Relaxed structures: I41md TaP(101) on Pnma YScO3(001)

5 cells of TaP(101) on 2 of YScO3(001), with [1-5-1] along [110]; the film is strained by −3.3% and −4.9% in the plane and +3.3% along its normal. The learned potential PET-MAD placed the film on the substrate, for up to three pairs of terminations. DFT then relaxed up to 6 Å on each side of the interface, with the rest of the substrate held and the rest of the film rigid, and the same atoms of each slab alone.

The interface (84 O, 40 P, 28 Sc, 40 Ta and 28 Y atoms), relaxed in r2SCAN+rVV10:
220
Lattice="5.7148 7.8883 0 -5.7148 7.8883 0 0 0 44.8" pbc="T T F"
O 2.09 3.762 6.549
O 2.09 11.65 6.549
O -3.622 8.069 6.553
O 2.092 8.069 6.553
O 0.326 5.915 6.818
O 0.326 13.804 6.818
Sc 0.224 3.983 7.334
Y -3.105 5.919 7.321
Y 2.609 5.918 7.321
Sc -5.49 7.848 7.339
Sc 0.224 7.848 7.339
Y -2.638 9.862 7.29
Y 3.076 9.862 7.29
Sc 0.224 11.872 7.334
O -0.369 1.972 7.585
O -0.369 9.86 7.585
O -1.653 4.486 8.406
O -1.648 7.343 8.408
O 4.067 7.343 8.408
O -1.653 12.374 8.406
O 1.082 4.363 9.096
O -4.629 7.458 9.096
O 1.086 7.458 9.096
O 1.082 12.252 9.096
O -3.183 9.86 9.364
O 2.532 9.86 9.364
Y -0.357 5.912 9.874
Y -0.357 13.8 9.874
Sc -2.815 3.961 10.041
Sc -2.813 7.87 10.042
Sc 2.902 7.87 10.042
Sc -2.815 11.849 10.041
Y 0.382 1.973 10.151
Y 0.382 9.862 10.151
O -2.518 5.916 10.742
O 3.196 5.916 10.742
O -1.103 3.376 11.08
O -1.103 8.46 11.081
O 4.611 8.46 11.081
O -1.103 11.264 11.08
O 1.756 3.413 11.713
O -3.959 8.42 11.713
O 1.756 8.42 11.713
O 1.756 11.301 11.713
O 0.326 5.916 12.037
O 0.326 13.805 12.037
Y -2.494 9.86 12.636
Y 3.221 9.86 12.636
Sc 0 0 12.739
Sc 0 3.944 12.739
Sc 0 7.888 12.739
Sc 0 11.832 12.739
Y -3.221 5.916 12.841
Y 2.494 5.916 12.841
O -0.326 1.972 13.441
O -0.326 9.86 13.441
O -1.756 4.476 13.764
O -1.756 7.357 13.764
O 3.959 7.357 13.764
O -1.756 12.364 13.764
O 1.102 4.476 14.422
O -4.613 7.357 14.422
O 1.102 7.357 14.422
O 1.102 12.364 14.422
O -3.183 9.86 14.745
O 2.531 9.86 14.745
Y -0.364 5.916 15.345
Y -0.364 13.805 15.345
Sc -2.857 3.944 15.447
Sc 2.857 3.944 15.447
Sc -2.857 7.888 15.447
Sc 2.857 7.888 15.447
Y 0.364 1.972 15.55
Y 0.364 9.86 15.55
O -2.531 5.916 16.149
O 3.183 5.916 16.149
O -1.102 3.413 16.472
O -1.102 8.42 16.472
O 4.613 8.42 16.472
O -1.102 11.301 16.472
O 1.756 3.413 17.13
O -3.959 8.42 17.13
O 1.756 8.42 17.13
O 1.756 11.301 17.13
O 0.326 5.916 17.453
O 0.326 13.805 17.453
Y -2.494 9.86 18.053
Y 3.221 9.86 18.053
Sc 0 0 18.155
Sc 0 3.944 18.155
Sc 0 7.888 18.155
Sc 0 11.832 18.155
Y -3.221 5.916 18.258
Y 2.494 5.916 18.258
O -0.326 1.972 18.858
O -0.326 9.86 18.858
O -1.756 4.476 19.181
O -1.756 7.357 19.181
O 3.959 7.357 19.181
O -1.756 12.364 19.181
O 1.151 4.45 19.81
O 1.152 7.33 19.817
O -4.549 7.389 19.805
O 1.15 12.386 19.806
O -3.126 9.854 20.194
O 2.525 9.864 20.199
Y -0.352 5.887 20.698
Y -0.384 13.844 20.674
Y 0.405 1.909 20.902
Sc -2.863 3.96 20.906
Sc -2.795 7.902 20.892
Sc 2.843 7.883 20.931
Y 0.373 9.921 20.949
Sc -2.827 11.807 20.867
O -2.457 5.937 21.63
O 3.159 5.88 21.637
O -1.011 3.47 21.687
O 4.738 8.214 21.662
O -0.952 11.534 21.744
O -0.898 8.292 21.781
O 1.725 3.409 22.616
O -4.022 8.412 22.56
O 1.645 11.306 22.607
O 1.806 8.478 22.687
O 0.568 13.897 22.717
O 0.381 5.824 22.844
Sc -0.219 3.858 23.419
Sc 0.088 7.719 23.438
Sc 5.48 7.824 23.433
Sc -0.058 12.15 23.425
Y 2.509 5.386 23.732
Y -3.136 6.251 23.748
Y -3.077 9.761 24.046
Y 2.728 10.023 24.013
O -0.796 1.896 24.151
O 4.342 6.359 24.365
O -1.729 7.968 24.418
O -1.794 4.625 24.467
O -1.746 11.492 24.474
O 3.377 8.292 25.655
P -4.711 8.038 25.82
P 0.615 9.685 25.814
P 0.897 3.447 25.878
P 0.71 6.498 25.881
P 0.826 12.815 25.882
Ta -1.21 4.863 26.376
Ta 4.581 6.581 26.354
Ta -1.214 8.048 26.422
Ta -1.176 11.307 26.434
Ta -0.973 1.762 26.454
Ta 2.081 8.113 27.249
Ta -3.659 9.685 27.338
Ta 2.023 11.227 27.333
Ta 2.041 4.998 27.358
Ta -3.663 6.477 27.358
P -1.437 3.343 28.333
P -1.432 9.67 28.342
P -1.423 12.867 28.339
P -1.429 6.495 28.353
P 4.301 8.096 28.378
P 1.655 3.379 29.199
P 1.636 6.562 29.198
P -4.06 8.093 29.198
P 1.631 9.65 29.177
P 1.643 12.805 29.212
Ta -0.129 1.791 29.785
Ta -0.132 4.94 29.786
Ta -0.158 8.097 29.793
Ta -0.146 11.252 29.777
Ta -0.128 14.406 29.793
Ta 2.979 4.959 30.548
Ta 2.98 11.237 30.549
Ta -2.735 6.512 30.553
Ta 2.98 8.105 30.567
Ta -2.734 9.679 30.552
P -0.519 3.364 31.696
P -0.519 6.519 31.696
P 5.196 8.097 31.696
P -0.519 9.674 31.696
P -0.519 12.83 31.696
P -3.145 4.943 32.467
P 2.57 6.521 32.467
P -3.145 8.099 32.467
P 2.57 9.676 32.467
P -3.145 11.254 32.467
Ta 0.795 1.788 33.076
Ta 0.795 4.943 33.076
Ta 0.795 8.099 33.076
Ta 0.795 11.254 33.076
Ta 0.795 14.409 33.076
Ta -1.823 3.364 33.849
Ta -1.823 6.52 33.849
Ta 3.892 8.097 33.849
Ta -1.823 9.675 33.849
Ta -1.823 12.83 33.849
P 0.4 3.367 34.952
P 0.4 6.522 34.952
P -5.314 8.1 34.952
P 0.4 9.678 34.952
P 0.4 12.833 34.952
P -2.221 4.943 35.782
P 3.494 6.52 35.782
P -2.221 8.098 35.782
P 3.494 9.676 35.782
P -2.221 11.253 35.782
Ta 1.689 4.945 36.361
Ta -4.026 6.522 36.361
Ta 1.689 8.1 36.361
Ta -4.026 9.678 36.361
Ta 1.689 11.255 36.361
Ta -0.817 3.364 37.029
Ta -0.817 6.52 37.029
Ta 4.898 8.097 37.029
Ta -0.817 9.675 37.029
Ta -0.817 12.83 37.029
P 1.224 3.369 38.3
P 1.224 6.524 38.3
P -4.49 8.101 38.3
P 1.224 9.679 38.3
P 1.224 12.835 38.3

The strained slab of I41md TaP(101) alone (40 P and 40 Ta atoms), relaxed in r2SCAN+rVV10:
80
Lattice="5.7148 7.8883 0 -5.7148 7.8883 0 0 0 25.6" pbc="T T F"
P 0.788 3.387 6.595
P 0.788 6.543 6.595
P -4.927 8.12 6.595
P 0.788 9.698 6.595
P 0.788 12.853 6.595
Ta -0.974 1.81 7.294
Ta -0.974 4.965 7.294
Ta 4.741 6.543 7.294
Ta -0.974 8.12 7.294
Ta -0.974 11.276 7.294
Ta 2.123 4.965 7.964
Ta -3.591 6.543 7.964
Ta 2.123 8.12 7.964
Ta -3.591 9.698 7.964
Ta 2.123 11.276 7.964
P -1.394 3.387 9.114
P -1.394 6.543 9.114
P 4.321 8.12 9.114
P -1.394 9.698 9.114
P -1.394 12.853 9.114
P 1.722 3.388 9.874
P 1.722 6.543 9.874
P -3.993 8.12 9.874
P 1.722 9.698 9.874
P 1.722 12.854 9.874
Ta -0.063 1.81 10.499
Ta -0.063 4.965 10.499
Ta -0.063 8.12 10.499
Ta -0.063 11.276 10.499
Ta -0.063 14.431 10.499
Ta 3.038 4.965 11.277
Ta -2.677 6.543 11.277
Ta 3.038 8.121 11.277
Ta -2.677 9.698 11.277
Ta 3.038 11.276 11.277
P -0.458 3.386 12.415
P -0.458 6.542 12.415
P 5.256 8.119 12.415
P -0.458 9.697 12.415
P -0.458 12.852 12.415
P -3.085 4.966 13.187
P 2.63 6.544 13.187
P -3.085 8.122 13.187
P 2.63 9.699 13.187
P -3.085 11.277 13.187
Ta 0.855 1.811 13.796
Ta 0.855 4.966 13.796
Ta 0.855 8.121 13.796
Ta 0.855 11.277 13.796
Ta 0.855 14.432 13.796
Ta -1.763 3.387 14.569
Ta -1.763 6.543 14.569
Ta 3.952 8.12 14.569
Ta -1.763 9.698 14.569
Ta -1.763 12.853 14.569
P 0.461 3.39 15.672
P 0.461 6.545 15.672
P -5.254 8.123 15.672
P 0.461 9.7 15.672
P 0.461 12.856 15.672
P -2.16 4.965 16.502
P 3.554 6.543 16.502
P -2.16 8.121 16.502
P 3.554 9.698 16.502
P -2.16 11.276 16.502
Ta 1.749 4.967 17.08
Ta -3.966 6.545 17.08
Ta 1.749 8.123 17.08
Ta -3.966 9.7 17.08
Ta 1.749 11.278 17.08
Ta -0.757 3.387 17.749
Ta -0.757 6.542 17.749
Ta 4.958 8.12 17.749
Ta -0.757 9.698 17.749
Ta -0.757 12.853 17.749
P 1.285 3.391 19.02
P 1.285 6.547 19.02
P -4.43 8.124 19.02
P 1.285 9.702 19.02
P 1.285 12.857 19.02

The interface (84 O, 40 P, 28 Sc, 40 Ta and 28 Y atoms), relaxed in r2SCAN+rVV10:
220
Lattice="5.7148 7.8883 0 -5.7148 7.8883 0 0 0 44.8" pbc="T T F"
O 2.09 3.762 6.867
O -3.622 8.069 6.871
O 2.092 8.069 6.871
O 2.09 11.65 6.867
O 0.326 5.915 7.136
O 0.326 13.804 7.136
Y -3.105 5.919 7.639
Y 2.609 5.918 7.639
Y -2.638 9.862 7.608
Y 3.076 9.862 7.608
Sc 0.224 3.983 7.652
Sc -5.49 7.848 7.657
Sc 0.224 7.848 7.657
Sc 0.224 11.872 7.652
O -0.369 1.972 7.903
O -0.369 9.86 7.903
O -1.653 4.486 8.724
O -1.648 7.343 8.726
O 4.067 7.343 8.726
O -1.653 12.374 8.724
O 1.082 4.363 9.414
O -4.629 7.458 9.414
O 1.086 7.458 9.414
O 1.082 12.252 9.414
O -3.183 9.86 9.682
O 2.532 9.86 9.682
Y -0.357 5.912 10.193
Y -0.357 13.8 10.193
Sc -2.815 3.961 10.359
Sc -2.813 7.87 10.36
Sc 2.902 7.87 10.36
Sc -2.815 11.849 10.359
Y 0.382 1.973 10.469
Y 0.382 9.862 10.469
O -2.518 5.916 11.061
O 3.196 5.916 11.061
O -1.103 3.376 11.399
O -1.103 8.46 11.399
O 4.611 8.46 11.399
O -1.103 11.264 11.399
O 1.756 3.413 12.031
O -3.959 8.42 12.031
O 1.756 8.42 12.031
O 1.756 11.301 12.031
O 0.326 5.916 12.355
O 0.326 13.805 12.355
Y -2.494 9.86 12.954
Y 3.221 9.86 12.954
Sc 0 0 13.057
Sc 0 3.944 13.057
Sc 0 7.888 13.057
Sc 0 11.832 13.057
Y -3.221 5.916 13.159
Y 2.494 5.916 13.159
O -0.326 1.972 13.759
O -0.326 9.86 13.759
O -1.756 4.476 14.082
O -1.756 7.357 14.082
O 3.959 7.357 14.082
O -1.756 12.364 14.082
O 1.102 4.476 14.74
O -4.613 7.357 14.74
O 1.102 7.357 14.74
O 1.102 12.364 14.74
O -3.183 9.86 15.063
O 2.531 9.86 15.063
Y -0.364 5.916 15.663
Y -0.364 13.805 15.663
Sc -2.857 3.944 15.765
Sc 2.857 3.944 15.765
Sc -2.857 7.888 15.765
Sc 2.857 7.888 15.765
Y 0.364 1.972 15.868
Y 0.364 9.86 15.868
O -2.531 5.916 16.467
O 3.183 5.916 16.467
O -1.102 3.413 16.791
O -1.102 8.42 16.791
O 4.613 8.42 16.791
O -1.102 11.301 16.791
O 1.756 3.413 17.448
O -3.959 8.42 17.448
O 1.756 8.42 17.448
O 1.756 11.301 17.448
O 0.326 5.916 17.771
O 0.326 13.805 17.771
Y -2.494 9.86 18.371
Y 3.221 9.86 18.371
Sc 0 0 18.474
Sc 0 3.944 18.474
Sc 0 7.888 18.474
Sc 0 11.832 18.474
Y -3.221 5.916 18.576
Y 2.494 5.916 18.576
O -0.326 1.972 19.176
O -0.326 9.86 19.176
O -1.756 4.476 19.499
O -1.756 7.357 19.499
O 3.959 7.357 19.499
O -1.756 12.364 19.499
O 1.208 7.26 20.057
O -4.583 7.37 20.132
O 1.175 12.396 20.093
O 1.071 4.394 20.226
O -3.116 9.891 20.539
O 2.506 9.865 20.529
Y -0.376 5.985 21.039
Y -0.358 13.768 21.022
Sc -2.845 7.882 21.233
Sc 2.825 7.892 21.154
Sc 2.841 11.847 21.162
Sc -2.833 11.862 21.237
Y 0.376 2.016 21.257
Y 0.289 9.925 21.335
O -0.851 8.118 21.794
O -2.529 5.864 21.889
O -0.893 11.716 21.905
O 3.184 5.99 21.965
O -1.126 3.372 22.392
O 4.532 8.487 22.35
O -4.174 8.579 22.686
O 1.748 8.351 22.928
O 1.755 11.363 22.93
O 1.854 3.516 22.999
O 0.458 13.825 23.16
O 0.267 5.933 23.256
Sc -0.323 7.955 23.741
O -0.768 9.945 23.759
Y 3.163 9.857 23.768
Sc -0.182 11.878 23.788
Sc 0.045 15.68 23.797
Sc 0.105 4.009 23.878
Y -3.086 5.631 24.046
Y 2.425 6.302 24.014
O -2.221 7.596 24.194
Y -2.91 9.696 24.203
O 0.371 1.918 24.71
O 3.953 8.001 25.04
O -1.723 3.746 25.103
O -1.691 12.769 25.055
P 0.976 8.096 26.097
P 0.983 11.345 26.107
P 0.883 14.542 26.142
P 0.939 4.976 26.172
P 0.818 1.878 26.292
P 3.932 8.131 26.736
P -1.714 12.861 26.718
P -1.748 3.497 26.783
P -1.722 6.553 26.89
P -1.708 9.729 26.867
Ta 2.202 9.742 27.535
Ta 2.231 3.395 27.59
Ta -3.52 5.081 27.573
Ta 2.215 6.531 27.601
Ta -3.509 8.182 27.581
Ta -0.514 1.842 28.221
Ta -0.398 8.15 28.22
Ta -0.397 11.334 28.215
Ta -0.47 14.473 28.198
Ta -0.417 4.994 28.288
P -4.002 6.605 29.444
P 1.761 8.162 29.439
P -4.007 9.737 29.442
P 1.761 11.321 29.436
P 1.76 4.984 29.46
P -0.854 9.736 30.15
P -0.87 3.429 30.186
P -0.861 6.59 30.172
P 4.842 8.153 30.172
P -0.861 12.89 30.154
Ta -2.645 5.016 30.809
Ta 3.08 6.572 30.813
Ta -2.643 8.165 30.812
Ta 3.074 9.738 30.813
Ta -2.631 11.301 30.817
Ta 0.448 1.852 31.59
Ta 0.448 5.007 31.59
Ta 0.448 8.162 31.59
Ta 0.448 11.318 31.59
Ta 0.448 14.473 31.59
P 2.66 4.998 32.718
P -3.055 6.575 32.718
P 2.66 8.153 32.718
P -3.055 9.731 32.718
P 2.66 11.309 32.718
P 0.1 0.27 33.501
P 0.1 3.426 33.501
P 0.1 6.581 33.501
P 0.1 9.736 33.501
P 0.1 12.892 33.501
Ta -1.701 5.001 34.05
Ta 4.013 6.579 34.05
Ta -1.701 8.157 34.05
Ta 4.013 9.734 34.05
Ta -1.701 11.312 34.05
Ta 1.394 5.001 34.931
Ta -4.321 6.579 34.931
Ta 1.394 8.157 34.931
Ta -4.321 9.734 34.931
Ta 1.394 11.312 34.931
P -2.053 3.426 35.897
P -2.053 6.581 35.897
P 3.662 8.159 35.897
P -2.053 9.736 35.897
P -2.053 12.892 35.897
P 0.993 3.424 36.914
P 0.993 6.58 36.914
P -4.722 8.157 36.914
P 0.993 9.735 36.914
P 0.993 12.89 36.914
Ta -0.867 1.848 37.342
Ta -0.867 5.003 37.342
Ta -0.867 8.159 37.342
Ta -0.867 11.314 37.342
Ta -0.867 14.47 37.342
Ta 2.554 5.004 37.984
Ta -3.161 6.582 37.984
Ta 2.554 8.159 37.984
Ta -3.161 9.737 37.984
Ta 2.554 11.315 37.984

The strained slab of I41md TaP(101) alone (40 P and 40 Ta atoms), relaxed in r2SCAN+rVV10:
80
Lattice="5.7148 7.8883 0 -5.7148 7.8883 0 0 0 25.6" pbc="T T F"
P 0.612 1.872 6.84
P 0.614 5.027 6.841
P 0.615 8.184 6.841
P 0.614 11.342 6.841
P 0.613 14.497 6.84
P -1.813 3.451 7.572
P -1.813 6.606 7.572
P 3.902 8.184 7.572
P -1.814 9.761 7.572
P -1.813 12.917 7.572
Ta 2.087 3.45 8.214
Ta -3.627 5.028 8.214
Ta 2.087 6.605 8.213
Ta -3.627 8.183 8.214
Ta 2.088 9.761 8.213
Ta -0.51 1.873 9.022
Ta -0.51 5.029 9.022
Ta -0.51 8.184 9.021
Ta -0.51 11.339 9.021
Ta -0.51 14.494 9.022
P 1.703 5.028 10.132
P -4.012 6.606 10.132
P 1.703 8.183 10.132
P -4.012 9.761 10.132
P 1.703 11.338 10.132
P -0.917 3.451 10.936
P -0.917 6.606 10.936
P 4.798 8.184 10.936
P -0.917 9.762 10.936
P -0.917 12.917 10.936
Ta -2.696 5.027 11.542
Ta 3.019 6.605 11.542
Ta -2.696 8.182 11.542
Ta 3.019 9.76 11.542
Ta -2.696 11.338 11.542
Ta 0.414 1.876 12.323
Ta 0.414 5.031 12.323
Ta 0.414 8.186 12.323
Ta 0.414 11.342 12.323
Ta 0.414 14.497 12.323
P 2.625 5.022 13.451
P -3.09 6.599 13.451
P 2.625 8.177 13.451
P -3.09 9.755 13.451
P 2.625 11.332 13.451
P 0.065 0.294 14.234
P 0.065 3.449 14.234
P 0.065 6.605 14.234
P 0.065 9.76 14.234
P 0.065 12.915 14.234
Ta -1.736 5.025 14.783
Ta 3.979 6.603 14.783
Ta -1.736 8.181 14.783
Ta 3.979 9.758 14.783
Ta -1.736 11.336 14.783
Ta 1.36 5.025 15.664
Ta -4.355 6.603 15.664
Ta 1.36 8.181 15.664
Ta -4.355 9.758 15.664
Ta 1.36 11.336 15.664
P -2.087 3.449 16.63
P 3.627 5.027 16.63
P -2.087 6.605 16.63
P 3.627 8.182 16.63
P -2.087 9.76 16.63
P 0.959 3.448 17.647
P 0.959 6.603 17.647
P -4.756 8.181 17.647
P 0.959 9.759 17.647
P 0.959 12.914 17.647
Ta -0.902 1.872 18.075
Ta -0.902 5.027 18.075
Ta -0.902 8.183 18.075
Ta -0.902 11.338 18.075
Ta -0.902 14.493 18.075
Ta 2.519 5.028 18.717
Ta -3.196 6.606 18.717
Ta 2.519 8.183 18.717
Ta -3.196 9.761 18.717
Ta 2.519 11.338 18.717
